Relaxed surfaces of Li2ThI6 (P-31c)

Miller indices refer to the conventional cell with roughly a = 7.5 Å, c = 13.8 Å. A slab's termination, or an adsorbate's site, needn't be the most stable one. Unless it was free, the lattice is the bulk crystal's, which may come from another functional.

A (10-10) slab (24 I, 8 Li and 4 Th atoms), relaxed in r2SCAN+rVV10 with the first 18 atoms held:
36
Lattice="7.4491 0 0 0 13.7856 0 0 0 28.6226" pbc="T T F"
I 6.242 1.693 12.121
I 1.207 5.2 12.121
Th 3.725 3.446 12.161
I 6.155 8.586 12.171
Li 3.725 10.339 12.161
I 1.294 12.092 12.171
Li 0 0 14.311
Li 0 6.893 14.311
I 2.5 8.586 14.261
I 4.949 12.092 14.261
I 2.5 1.693 14.361
I 4.949 5.2 14.361
I 6.155 1.693 16.452
Li 3.725 3.446 16.462
I 1.294 5.2 16.452
I 6.242 8.586 16.502
Th 3.725 10.339 16.462
I 1.207 12.092 16.502
I 6.279 8.555 7.806
I 1.214 12.203 7.767
I 5.17 4.846 9.751
Th 0.02 10.501 9.842
Li 4.973 7.557 9.918
I 2.359 1.818 9.981
I 2.441 8.567 10.107
I 4.899 12.055 10.091
Li 0.101 3.369 10.399
Li 0.101 10.262 18.224
I 2.441 1.675 18.516
I 4.899 5.162 18.532
I 2.359 8.711 18.641
Li 4.973 0.664 18.704
Th 0.02 3.608 18.78
I 5.17 11.739 18.872
I 6.279 1.662 20.816
I 1.214 5.31 20.856

A (10-10) slab with CO added as an adsorbate (1 C, 24 I, 8 Li, 1 O and 4 Th atoms), relaxed in r2SCAN+rVV10 with the first 21 atoms held:
38
Lattice="7.4491 0 0 0 13.7856 0 0 0 28.6226" pbc="T T F"
I 1.214 12.203 6.517
I 6.279 8.555 6.556
I 5.17 4.846 8.501
Th 0.02 10.501 8.592
I 2.359 1.818 8.731
Li 4.973 7.557 8.668
I 4.899 12.055 8.841
I 2.441 8.567 8.857
Li 0.101 3.369 9.149
I 6.242 1.693 10.871
Th 3.725 3.446 10.911
I 1.207 5.2 10.871
I 6.155 8.586 10.921
Li 3.725 10.339 10.911
I 1.294 12.092 10.921
I 2.5 8.586 13.011
I 4.949 12.092 13.011
Li 0 0 13.061
I 2.5 1.693 13.111
I 4.949 5.2 13.111
Li 0 6.893 13.061
I 6.194 8.534 15.13
Th 3.702 10.322 15.195
I 6.231 1.82 15.314
Li 3.639 3.519 15.282
I 1.244 5.21 15.261
I 1.31 12.26 15.253
Li 0.071 10.318 16.759
I 4.962 5.332 17.154
I 2.514 1.804 17.332
Li 4.993 0.641 17.417
I 2.266 8.76 17.373
I 5.195 11.693 17.584
Th 0.012 3.684 17.729
I 6.513 1.344 19.539
I 1.691 5.312 19.588
C 6.149 4.454 19.887
O 5.59 4.794 20.809

A (10-10) slab with CO added as an adsorbate (1 C, 24 I, 8 Li, 1 O and 4 Th atoms), relaxed in r2SCAN+rVV10 with the first 21 atoms held:
38
Lattice="7.4491 0 0 0 13.7856 0 0 0 28.6226" pbc="T T F"
I 1.214 12.203 6.517
I 6.279 8.555 6.556
I 5.17 4.846 8.501
Th 0.02 10.501 8.592
I 2.359 1.818 8.731
Li 4.973 7.557 8.668
I 4.899 12.055 8.841
I 2.441 8.567 8.857
Li 0.101 3.369 9.149
I 6.242 1.693 10.871
Th 3.725 3.446 10.911
I 1.207 5.2 10.871
I 6.155 8.586 10.921
Li 3.725 10.339 10.911
I 1.294 12.092 10.921
I 2.5 8.586 13.011
I 4.949 12.092 13.011
Li 0 0 13.061
I 2.5 1.693 13.111
I 4.949 5.2 13.111
Li 0 6.893 13.061
I 1.263 5.209 15.168
Th 3.731 10.297 15.195
I 1.282 12.181 15.244
I 6.188 1.771 15.257
Li 3.689 3.544 15.304
I 6.25 8.561 15.251
Li 0.15 10.401 17.088
I 2.449 1.738 17.315
I 4.896 5.218 17.335
I 2.371 8.635 17.333
Li 4.977 0.716 17.459
Th 0.023 3.665 17.559
I 5.04 11.793 17.61
C 0.984 11.585 18.796
I 6.3 1.683 19.583
I 1.213 5.367 19.642
O 1.491 12.217 19.574

A (10-10) slab (24 I, 8 Li and 4 Th atoms), relaxed in r2SCAN+rVV10 with the first 21 atoms held:
36
Lattice="7.4491 0 0 0 13.7856 0 0 0 28.6226" pbc="T T F"
I 1.214 12.203 6.517
I 6.279 8.555 6.556
I 5.17 4.846 8.501
Th 0.02 10.501 8.592
I 2.359 1.818 8.731
Li 4.973 7.557 8.668
I 4.899 12.055 8.841
I 2.441 8.567 8.857
Li 0.101 3.369 9.149
I 6.242 1.693 10.871
Th 3.725 3.446 10.911
I 1.207 5.2 10.871
I 6.155 8.586 10.921
Li 3.725 10.339 10.911
I 1.294 12.092 10.921
I 2.5 8.586 13.011
I 4.949 12.092 13.011
Li 0 0 13.061
I 2.5 1.693 13.111
I 4.949 5.2 13.111
Li 0 6.893 13.061
I 1.262 5.221 15.17
I 6.174 8.485 15.182
Th 3.712 10.317 15.201
I 1.297 12.225 15.232
I 6.187 1.767 15.254
Li 3.678 3.53 15.306
Li 0.072 10.295 16.776
I 2.46 1.759 17.312
I 4.887 5.225 17.329
I 2.284 8.754 17.379
Li 4.979 0.688 17.459
Th 0.013 3.671 17.557
I 5.209 11.738 17.567
I 6.276 1.703 19.573
I 1.206 5.385 19.625
